Relaxed point defects in Mo3Pd13 (Amm2)

Each is one defect in a periodic cell, named by the atoms that it adds and removes. Nearby atoms may have rearranged, and its site needn't be the most stable one. Unless it was free, the lattice is the bulk crystal's, which may come from another functional.

One interstitial C atom (CMo12Pd52), relaxed in r2SCAN with the lattice free:
65
Lattice="-7.6866 0 -7.9047 7.6866 -7.9226 0 15.3732 -15.8452 15.8094" pbc="T T T"
C 0.004 -7.924 -6.045
Pd 0.004 -7.924 -3.971
Pd -1.918 -5.916 -3.983
Pd 3.847 -11.886 -3.929
Mo 0.004 -3.971 -3.922
Mo -1.859 -3.957 -2.074
Pd 3.84 -9.973 -2.011
Pd 1.894 -7.924 -1.982
Pd 0.004 -5.907 -1.997
Pd 0.004 -2.004 -1.988
Pd 3.847 -11.886 -0.052
Pd 5.77 -9.876 -0.051
Pd 0.004 -3.964 -0.107
Pd 5.782 -13.865 -0.038
Pd 3.817 -7.924 -0.001
Pd 1.912 -5.943 -0.038
Mo 7.69 -15.847 0.059
Pd 7.69 -10.006 1.948
Pd 3.844 -9.845 1.939
Mo 1.839 -7.924 1.867
Mo 5.664 -7.924 1.926
Pd 3.844 -6.004 1.939
Pd 7.69 -13.876 1.957
Pd 5.768 -11.898 1.961
Pd 1.926 -3.975 1.961
Pd 7.69 -15.847 3.846
Pd 5.774 -13.858 3.916
Pd 9.606 -13.858 3.916
Pd 5.769 -9.933 3.922
Pd 9.612 -9.933 3.922
Pd 3.865 -7.924 3.908
Pd 11.534 -19.808 3.975
Mo 7.69 -11.878 3.982
Mo 5.827 -11.892 5.83
Mo 9.553 -11.892 5.83
Pd 11.54 -17.896 5.894
Pd 9.615 -15.847 5.894
Pd 7.69 -13.845 5.917
Pd 11.54 -13.798 5.894
Pd 7.69 -9.942 5.908
Pd 5.8 -7.924 5.923
Mo 7.69 -15.847 7.687
Pd 7.69 -11.884 7.797
Pd 11.534 -19.808 7.853
Pd 9.61 -17.799 7.853
Pd 13.469 -17.829 7.867
Pd 11.564 -15.847 7.904
Pd 9.61 -13.895 7.853
Pd 9.599 -9.906 7.867
Pd 11.537 -17.768 9.844
Mo 9.717 -15.847 9.83
Mo 13.541 -15.847 9.772
Pd 11.537 -13.926 9.844
Pd 15.377 -21.688 9.853
Pd 13.454 -19.796 9.866
Pd 15.377 -17.818 9.862
Pd 9.613 -11.873 9.866
Pd 17.299 -21.762 11.826
Pd 13.461 -17.836 11.821
Pd 17.293 -17.836 11.821
Pd 11.515 -15.847 11.812
Mo 17.24 -19.802 13.735
Pd 19.214 -21.721 13.799
Pd 13.453 -15.847 13.798
Pd 21.144 -21.818 15.758

One interstitial N atom (Mo12NPd52), relaxed in r2SCAN with the lattice free:
65
Lattice="7.654 0 7.9339 -7.654 7.9325 0 -15.3081 -15.865 -15.8678" pbc="T T T"
Pd -15.304 -13.77 -13.881
Pd -17.227 -11.881 -13.895
Pd -19.151 -9.852 -13.912
Mo -21.017 -7.934 -13.897
Pd -19.161 -7.934 -11.954
Pd -13.398 -13.864 -11.921
Pd -11.477 -11.901 -11.871
Pd -17.219 -9.929 -11.942
Mo -13.448 -11.905 -10.014
Pd -17.246 -7.934 -9.973
Pd -13.363 -7.934 -9.973
Mo -17.16 -3.963 -10.014
Pd -11.482 -13.809 -9.947
Pd -11.473 -9.992 -9.947
Pd -15.304 -5.901 -9.941
Mo -15.304 -7.934 -8.305
Pd -9.554 -13.914 -7.986
Pd -11.477 -11.901 -7.983
Pd -13.4 -9.888 -7.986
Pd -9.561 -9.91 -7.958
Pd -13.4 -5.981 -7.986
Pd -15.304 -3.957 -8.035
Pd -11.476 -7.934 -7.899
Mo -7.65 -7.934 -7.878
Pd -7.65 -9.903 -5.966
Mo -9.486 -7.934 -6.049
Pd -11.496 -6.017 -5.978
Pd -7.65 -5.965 -5.966
Pd -9.573 -3.988 -5.962
Pd -13.382 -3.948 -5.962
Pd -11.458 -1.919 -5.978
Mo -13.469 -0.002 -6.049
Pd -7.65 -7.934 -4.071
Pd -5.736 -9.929 -4.008
Pd -9.565 -5.939 -4.008
Pd -5.736 -5.939 -4.008
Pd -9.557 -2.005 -3.987
Pd -11.448 -0.002 -4.02
Mo -7.65 -3.955 -3.948
Pd -3.823 -3.968 -3.937
Pd -7.65 -0.002 -3.932
Mo -5.794 -3.963 -2.08
Mo -9.506 3.96 -2.08
Pd -1.901 -7.934 -1.962
Pd -3.819 -5.876 -2.013
Pd -3.828 -2.06 -2.013
Pd -7.65 -2.016 -1.991
Pd -5.745 -0.002 -1.962
Pd -7.65 2.013 -1.991
Pd -1.9 -1.955 -0.052
Pd -7.65 3.954 -0.101
Pd -1.907 -5.958 -0.024
Pd -3.823 -3.968 -0.049
Pd -5.74 -1.978 -0.024
Pd -3.825 -0.002 0.035
Pd -5.74 1.974 -0.024
N 0.004 -0.002 1.556
Pd 0.004 -2.099 1.986
Mo -1.938 -0.002 1.971
Pd -3.804 1.916 1.956
Pd -5.728 3.945 1.972
Pd 1.91 -2.005 3.947
Pd -1.903 2.001 3.947
Mo 0.004 3.952 3.986
Pd 0.004 5.898 5.927

One interstitial Be atom (BeMo12Pd52), relaxed in r2SCAN with the lattice free:
65
Lattice="-7.6924 0 -7.9083 7.6924 -7.9393 0 15.3848 -15.8786 15.8165" pbc="T T T"
Pd -0.009 -5.977 -5.95
Pd -1.91 -3.988 -5.93
Pd -1.928 -2.017 -3.986
Mo -0.01 -3.984 -3.917
Mo -1.86 -3.996 -2.078
Pd 3.836 -10.117 -1.99
Pd 1.746 -7.954 -1.998
Be 3.836 -7.954 -2.029
Pd -0.018 -5.92 -1.996
Pd -0.002 -2.048 -1.996
Pd -0.01 -3.984 -0.092
Pd 5.769 -9.93 -0.021
Pd 1.903 -5.978 -0.021
Pd 5.769 -5.978 -0.021
Pd 3.836 -3.975 -0.016
Pd 3.836 -7.954 0.127
Mo 7.706 -7.954 0.076
Mo 9.526 -15.893 1.906
Mo 5.839 -7.954 1.906
Pd 7.681 -13.917 1.958
Pd 5.783 -11.919 1.978
Pd 9.582 -11.928 1.978
Pd 3.836 -9.882 1.97
Pd 7.684 -9.93 1.958
Pd 3.836 -6.026 1.97
Pd 7.676 -7.954 3.833
Pd 9.593 -13.904 3.927
Pd 9.6 -9.956 3.922
Pd 5.772 -9.943 3.927
Pd 3.836 -7.954 3.93
Pd 5.772 -5.965 3.927
Mo 7.682 -11.924 3.991
Pd 11.529 -11.94 3.959
Mo 5.832 -11.912 5.831
Mo 9.533 -11.935 5.831
Pd 11.529 -17.947 5.903
Pd 9.571 -15.893 5.931
Pd 7.69 -13.86 5.912
Pd 11.529 -13.839 5.903
Pd 7.675 -9.988 5.912
Pd 5.794 -7.954 5.931
Pd 7.682 -11.924 7.817
Pd 13.458 -17.876 7.873
Pd 11.529 -15.893 7.929
Pd 9.599 -13.911 7.873
Pd 13.458 -13.911 7.873
Pd 11.529 -11.933 7.892
Pd 9.596 -9.93 7.887
Mo 15.352 -15.893 7.985
Pd 11.529 -17.842 9.834
Mo 9.523 -15.893 9.752
Mo 13.535 -15.893 9.752
Pd 11.529 -13.945 9.834
Pd 17.275 -19.859 9.886
Pd 15.374 -17.87 9.866
Pd 11.529 -15.893 11.671
Pd 15.381 -15.893 11.741
Pd 17.293 -21.83 11.83
Pd 17.285 -17.883 11.836
Pd 13.457 -13.891 11.83
Pd 19.221 -19.847 11.867
Mo 17.225 -19.851 13.739
Pd 19.221 -21.67 13.827
Pd 13.619 -15.893 13.819
Pd 17.292 -17.876 15.781

One interstitial Cu atom (CuMo12Pd52), relaxed in r2SCAN with the lattice free:
65
Lattice="-7.6761 0 -7.9602 7.676 -7.9958 0 15.3521 -15.9916 15.9205" pbc="T T T"
Pd -3.848 -3.976 -7.943
Pd -0.004 -6.021 -5.987
Pd -1.888 -4.017 -5.957
Pd 1.925 -6.009 -3.987
Pd -1.945 -2.016 -3.987
Mo -0.01 -4.013 -3.946
Cu 3.828 -8.011 -2.146
Mo -1.867 -4.037 -2.092
Pd 3.828 -10.342 -1.976
Pd 1.534 -8.011 -1.966
Pd -0.027 -5.908 -2.017
Pd 0.007 -2.117 -2.017
Pd -0.01 -4.013 -0.088
Pd 5.746 -9.998 -0.018
Pd 1.91 -6.023 -0.018
Pd 5.746 -6.023 -0.018
Mo 7.687 -8.011 0.103
Pd 3.828 -8.011 0.22
Mo 9.515 -16.006 1.922
Mo 5.817 -8.011 1.922
Pd 7.66 -14.017 1.973
Pd 5.788 -12.004 2.003
Pd 9.545 -12.013 2.003
Pd 3.828 -9.97 2.004
Pd 7.673 -10 1.973
Pd 3.828 -6.051 2.004
Pd 7.654 -8.011 3.834
Pd 9.564 -14.006 3.955
Pd 3.828 -11.967 3.963
Mo 7.666 -12.008 4.014
Pd 5.769 -10.011 3.955
Pd 9.601 -10.012 3.973
Pd 3.828 -8.011 3.962
Pd 5.769 -6.01 3.955
Pd 3.828 -4.055 3.963
Pd 11.504 -18.069 5.942
Pd 7.683 -13.904 5.943
Pd 11.504 -13.944 5.942
Mo 5.809 -11.984 5.868
Mo 9.524 -12.033 5.868
Pd 7.649 -10.113 5.943
Pd 9.53 -16.006 5.97
Pd 5.802 -8.011 5.97
Pd 13.438 -17.993 7.92
Pd 9.571 -14.019 7.92
Pd 13.438 -14.019 7.92
Pd 7.666 -12.008 7.873
Pd 9.586 -9.998 7.942
Pd 11.504 -16.006 7.997
Pd 11.504 -12.045 7.977
Mo 15.321 -16.006 8.064
Mo 9.475 -16.006 9.803
Mo 13.533 -16.006 9.803
Pd 11.504 -18.037 9.862
Pd 15.336 -17.996 9.933
Pd 11.504 -13.976 9.862
Pd 17.221 -20 9.963
Pd 11.504 -16.006 11.485
Pd 15.354 -16.006 11.795
Pd 17.24 -18.007 11.915
Pd 13.407 -14.005 11.934
Mo 17.2 -19.98 13.828
Pd 19.18 -21.671 13.944
Pd 13.798 -16.006 13.955
Pd 17.247 -17.993 15.88

One interstitial B atom (BMo12Pd52), relaxed in r2SCAN with the lattice free:
65
Lattice="-7.6985 0 -7.8998 7.6985 -7.928 0 15.3971 -15.856 15.7997" pbc="T T T"
Pd 0.015 -7.914 -4.093
Pd -1.896 -5.927 -4.005
Pd -3.832 -3.956 -3.957
B 3.867 -7.914 -2.059
Mo -1.827 -3.961 -2.102
Pd 3.867 -10.008 -2.021
Pd 1.841 -7.914 -2.031
Pd 0.018 -5.898 -2.022
Pd 5.796 -13.856 -0.064
Pd 3.867 -11.876 -0.065
Pd 0.017 -3.95 -0.12
Mo 7.692 -15.842 0.05
Pd 1.92 -9.898 -0.042
Pd 5.813 -9.898 -0.042
Pd 3.867 -7.914 0.038
Pd 1.92 -5.93 -0.042
Pd 7.717 -13.866 1.928
Pd 5.804 -11.872 1.945
Pd 7.714 -9.89 1.928
Pd 3.867 -9.822 1.929
Mo 1.865 -7.914 1.882
Mo 5.869 -7.914 1.882
Pd 3.867 -6.006 1.929
Pd 1.929 -3.956 1.945
Pd 7.718 -15.842 3.807
Pd 9.629 -17.828 3.895
Pd 9.629 -13.855 3.895
Pd 5.808 -13.83 3.874
Pd 3.867 -11.871 3.943
Pd 5.803 -9.9 3.895
Pd 9.624 -9.925 3.874
Pd 3.867 -7.914 3.902
Mo 7.716 -11.878 3.961
Mo 5.871 -11.866 5.798
Mo 9.56 -11.889 5.798
Pd 11.565 -17.89 5.868
Pd 9.607 -15.842 5.898
Pd 7.716 -13.826 5.878
Pd 11.565 -13.793 5.868
Pd 7.716 -9.93 5.878
Pd 5.825 -7.914 5.898
Pd 11.565 -19.808 7.835
Pd 9.636 -17.827 7.836
Pd 13.494 -17.827 7.836
Pd 9.636 -13.856 7.836
Pd 7.716 -11.878 7.78
Mo 15.438 -23.77 7.949
Pd 13.511 -21.786 7.858
Pd 11.565 -15.842 7.889
Mo 9.555 -15.842 9.711
Mo 13.575 -15.842 9.711
Pd 15.413 -21.794 9.827
Pd 13.503 -19.812 9.845
Pd 11.565 -17.772 9.805
Pd 15.416 -17.818 9.827
Pd 11.565 -13.912 9.805
Pd 9.628 -11.872 9.845
Pd 11.565 -15.842 11.697
Pd 17.322 -21.758 11.774
Pd 13.507 -17.853 11.774
Mo 15.414 -19.806 11.861
Mo 17.259 -19.794 13.698
Pd 19.264 -21.675 13.779
Pd 15.414 -17.858 13.778
Pd 13.59 -15.842 13.768

One interstitial O atom (Mo12OPd52), relaxed in r2SCAN with the lattice free:
65
Lattice="-7.6458 0 -7.9437 7.6458 -7.9461 0.0001 15.2915 -15.8923 15.8875" pbc="T T T"
O 0.004 -7.946 -6.547
Pd -1.907 -5.941 -3.977
Mo 0.004 -3.973 -3.964
Pd 3.827 -11.921 -3.934
Pd 0.004 -7.948 -3.948
Mo -1.848 -3.984 -2.086
Pd 3.829 -10.013 -2.007
Pd 1.912 -7.948 -1.962
Pd 0.004 -5.93 -1.99
Pd 0.004 -2.053 -2.012
Pd 3.827 -11.921 -0.053
Pd 0.004 -3.986 -0.091
Pd 1.914 -9.925 -0.022
Pd 5.764 -9.89 -0.033
Pd 3.828 -7.948 0.039
Pd 1.914 -5.971 -0.022
Mo 7.649 -15.894 0.052
Mo 1.834 -7.948 1.883
Pd 7.649 -13.919 1.974
Pd 5.712 -11.95 1.973
Pd 3.855 -9.859 1.962
Mo 5.71 -7.948 1.985
Pd 3.855 -6.037 1.962
Pd 1.941 -4.004 1.973
Pd 7.649 -10.09 2.061
Pd 7.649 -15.894 3.866
Pd 5.731 -13.896 3.928
Pd 9.568 -13.896 3.928
Pd 3.864 -7.948 3.91
Pd 11.472 -19.867 4.009
Mo 7.649 -11.923 3.98
Pd 5.739 -9.955 3.967
Pd 9.56 -9.955 3.967
Pd 11.47 -17.959 5.937
Pd 9.607 -15.894 5.888
Pd 7.649 -13.843 5.932
Pd 11.47 -13.829 5.937
Mo 5.797 -11.912 5.858
Mo 9.502 -11.912 5.858
Pd 13.387 -15.894 5.982
Pd 7.649 -9.966 5.954
Mo 7.649 -15.894 7.447
Pd 11.472 -19.867 7.891
Pd 13.385 -17.871 7.922
Pd 9.535 -17.836 7.911
Pd 9.535 -13.952 7.911
Pd 13.385 -13.917 7.922
Pd 7.649 -11.91 7.852
Pd 11.471 -15.894 7.983
Mo 13.465 -15.894 9.826
Pd 13.358 -19.838 9.917
Pd 15.295 -17.869 9.918
Pd 11.444 -17.806 9.905
Mo 9.589 -15.894 9.929
Pd 11.444 -13.983 9.905
Pd 9.587 -11.892 9.916
Pd 15.295 -21.698 10.005
Pd 17.206 -21.833 11.911
Pd 13.377 -17.893 11.872
Pd 17.214 -17.893 11.872
Pd 11.435 -15.894 11.853
Mo 17.147 -19.876 13.802
Pd 13.338 -15.894 13.832
Pd 19.12 -21.776 13.88
Pd 21.055 -21.898 15.855

One interstitial H atom (HMo12Pd52), relaxed in r2SCAN with the lattice free:
65
Lattice="-7.677 0 -7.8784 7.6776 -7.9132 -0.0006 15.354 -15.8264 15.7569" pbc="T T T"
Mo 0.008 -7.916 -7.86
Pd -1.909 -5.942 -3.988
Mo -0.084 -3.962 -3.917
Mo -1.859 -3.962 -2.078
Pd 3.843 -9.964 -2.012
Pd 1.906 -7.92 -1.989
Pd 0.014 -5.919 -2.008
Mo 1.887 -3.962 -1.996
Pd 5.775 -13.864 -0.05
Pd 5.775 -9.885 -0.05
Pd 1.916 -5.95 -0.052
Pd 0.002 -3.962 -0.108
Pd 3.848 -11.875 -0.05
Pd 1.92 -9.882 -0.045
Pd 3.844 -7.917 0.001
Pd 7.686 -13.875 1.932
Pd 5.792 -11.875 1.949
Pd 7.686 -9.874 1.932
Pd 3.862 -9.822 1.919
Mo 1.869 -7.927 1.871
Mo 5.82 -7.919 1.858
Pd 3.84 -6.01 1.924
Pd 1.904 -3.962 1.95
Pd 7.678 -15.826 3.826
Pd 7.678 -7.924 3.826
Pd 9.599 -17.775 3.876
Pd 5.776 -13.847 3.895
Pd 9.596 -13.844 3.892
Pd 3.879 -11.875 3.936
Pd 5.776 -9.903 3.895
Pd 9.596 -9.906 3.892
Pd 3.852 -7.917 3.892
Pd 3.843 -3.962 3.943
Mo 7.687 -11.875 3.965
Mo 5.837 -11.875 5.802
Mo 9.549 -11.875 5.804
Pd 11.526 -17.877 5.869
Pd 9.583 -15.829 5.889
Pd 7.687 -13.835 5.875
Pd 11.52 -13.786 5.866
Pd 7.687 -9.915 5.875
Pd 5.788 -7.917 5.892
Pd 9.593 -17.799 7.826
Pd 13.447 -17.801 7.83
Pd 9.597 -13.868 7.833
Pd 7.685 -11.875 7.767
Pd 11.521 -15.833 7.88
Mo 15.362 -15.834 7.897
Mo 9.546 -15.822 9.75
Mo 13.497 -15.831 9.736
Pd 15.352 -21.787 9.809
Pd 13.456 -19.788 9.825
Pd 15.352 -17.79 9.809
Pd 11.517 -17.74 9.802
Pd 11.539 -13.927 9.798
Pd 9.59 -11.875 9.803
Pd 17.276 -21.802 11.754
H 17.213 -19.788 11.822
Pd 13.444 -17.808 11.769
Pd 11.529 -15.833 11.771
Pd 19.203 -21.699 13.748
Pd 15.368 -17.831 13.749
Pd 13.465 -15.832 13.77
Pd 21.124 -21.775 15.709
Pd 19.197 -19.788 15.713

One interstitial P atom (Mo12PPd52), relaxed in r2SCAN with the lattice free:
65
Lattice="-7.7115 0 7.9222 7.7165 -7.9771 0.0048 15.4428 -15.9542 15.8636" pbc="T T T"
Mo 7.708 -7.977 0.026
P 1.762 -3.974 3.941
Pd -1.951 -1.871 3.88
Pd 7.726 -10.017 5.895
Pd 5.822 -7.966 5.929
Pd 0.009 -5.909 5.89
Pd 3.882 -5.906 5.909
Mo 9.674 -11.951 6.228
Pd 13.51 -13.975 7.869
Pd 5.799 -9.937 7.863
Pd 3.86 -7.962 7.921
Pd 1.911 -6.012 7.865
Pd -0.028 -3.974 7.852
Pd 3.885 -9.866 9.838
Mo 1.872 -7.964 9.78
Mo 5.842 -7.966 9.788
Pd 0 -5.995 9.848
Pd 11.563 -14.027 9.855
Pd 5.83 -11.951 9.861
Pd 9.627 -11.951 9.888
Pd 7.717 -9.931 9.853
Pd 17.356 -17.946 11.836
Pd 15.42 -15.984 11.768
Pd 13.487 -14.054 11.817
Pd 9.64 -13.934 11.832
Pd 4.019 -11.951 11.823
Pd 5.815 -9.946 11.834
Pd 1.936 -9.744 11.835
Pd 3.874 -7.954 11.838
Pd -0.013 -7.919 11.758
Pd -1.902 -5.979 11.83
Mo 7.718 -11.951 11.925
Mo 9.578 -11.951 13.719
Pd 15.439 -17.951 13.833
Pd 7.723 -13.928 13.828
Pd 11.563 -13.883 13.82
Mo 5.898 -11.951 13.758
Pd 3.887 -10.019 13.836
Pd 9.617 -15.922 13.868
Pd 13.543 -15.936 13.861
Pd 7.712 -11.951 15.703
Pd 13.515 -17.905 15.796
Pd 9.638 -13.984 15.784
Pd 3.878 -11.951 15.814
Pd 1.915 -9.914 15.792
Mo 7.718 -15.925 15.88
Pd 11.581 -15.94 15.853
Pd 17.385 -19.928 17.625
Mo 9.593 -15.939 17.712
Mo 13.563 -15.936 17.72
Pd 5.785 -11.951 17.727
Pd 19.323 -22.014 17.775
Pd 11.568 -17.853 17.782
Pd 15.423 -17.902 17.79
Pd 7.707 -13.977 17.785
Pd 17.374 -22.136 19.771
Pd 11.591 -19.928 19.812
Mo 14.888 -19.928 19.821
Pd 11.595 -15.948 19.77
Pd 11.568 -17.997 21.747
Mo 13.501 -19.928 21.772
Pd 9.622 -15.957 21.795
Pd 13.526 -21.943 23.722
Pd 11.596 -19.928 23.705
Pd 9.643 -17.896 23.711

One interstitial F atom (FMo12Pd52), relaxed in r2SCAN with the lattice free:
65
Lattice="-7.7159 0.0003 7.9059 7.7209 7.9455 0.0046 -15.4519 -15.8917 -15.8309" pbc="T T T"
Pd -7.755 -7.903 -11.975
Pd -11.599 -11.901 -11.859
Pd -9.679 -9.835 -11.928
Pd -5.81 -5.935 -11.915
Mo -15.434 -11.901 -11.828
Mo -13.582 -11.901 -9.987
Pd -11.607 -9.973 -9.927
Pd -9.631 -7.928 -9.888
Pd -7.722 -5.923 -9.914
Pd -15.456 -11.901 -8.034
Pd -13.527 -9.894 -7.951
Pd -9.661 -5.969 -7.97
Pd -3.861 -3.956 -7.957
Pd -1.919 -1.949 -7.956
Pd -19.278 -11.901 -7.932
Mo -15.441 -7.955 -7.875
Pd -11.595 -7.936 -7.906
Mo -7.72 -7.902 -7.87
Pd -5.806 -5.962 -7.946
Mo -9.603 -7.932 -6.057
Pd -17.393 -11.901 -6.012
Pd -15.47 -9.906 -5.984
Mo -13.565 -7.939 -6.008
Pd -11.601 -6.024 -5.98
Pd -7.749 -5.951 -5.979
Pd -5.791 -3.956 -6.044
Pd -3.822 -1.912 -5.983
Pd -5.768 -1.766 -4.106
Pd -0.029 -0.008 -4.06
Pd -11.552 -7.917 -4.001
Pd -9.674 -6.021 -4.018
Mo -8.239 -3.955 -3.95
Pd -1.912 -1.962 -3.979
F -6.278 -3.955 -3.547
Pd -13.542 -7.918 -2
Pd -11.602 -5.883 -2.016
Mo -9.65 -3.955 -2.039
Pd -7.693 -2.012 -2.023
Pd -3.887 -2.05 -2.024
Pd -1.905 0.017 -1.973
Pd 0.028 2.047 -2.018
Mo 2.001 3.99 -1.607
Pd -7.748 -3.955 -0.061
Pd -5.807 -1.925 -0.046
Pd -3.87 0.025 0.01
Pd -1.914 1.984 -0.045
Pd 5.786 6.004 -0.05
Pd -7.722 -1.94 1.941
Mo -5.839 0.028 1.907
Mo -1.877 0.022 1.858
Pd -3.817 1.947 1.927
Pd -0.001 1.975 1.946
Pd 3.846 6.059 1.94
Pd -9.609 -3.955 1.962
Pd 1.911 3.99 1.971
Pd -5.763 1.8 3.805
Pd -3.826 0.006 3.914
Pd -1.907 1.997 3.931
Pd -3.742 3.99 3.939
Pd 1.921 5.97 3.911
Mo -1.838 3.99 5.788
Pd -5.816 0.007 5.915
Pd -3.882 2.085 5.887
Pd 0.009 5.958 5.912
Pd -5.802 1.96 7.864
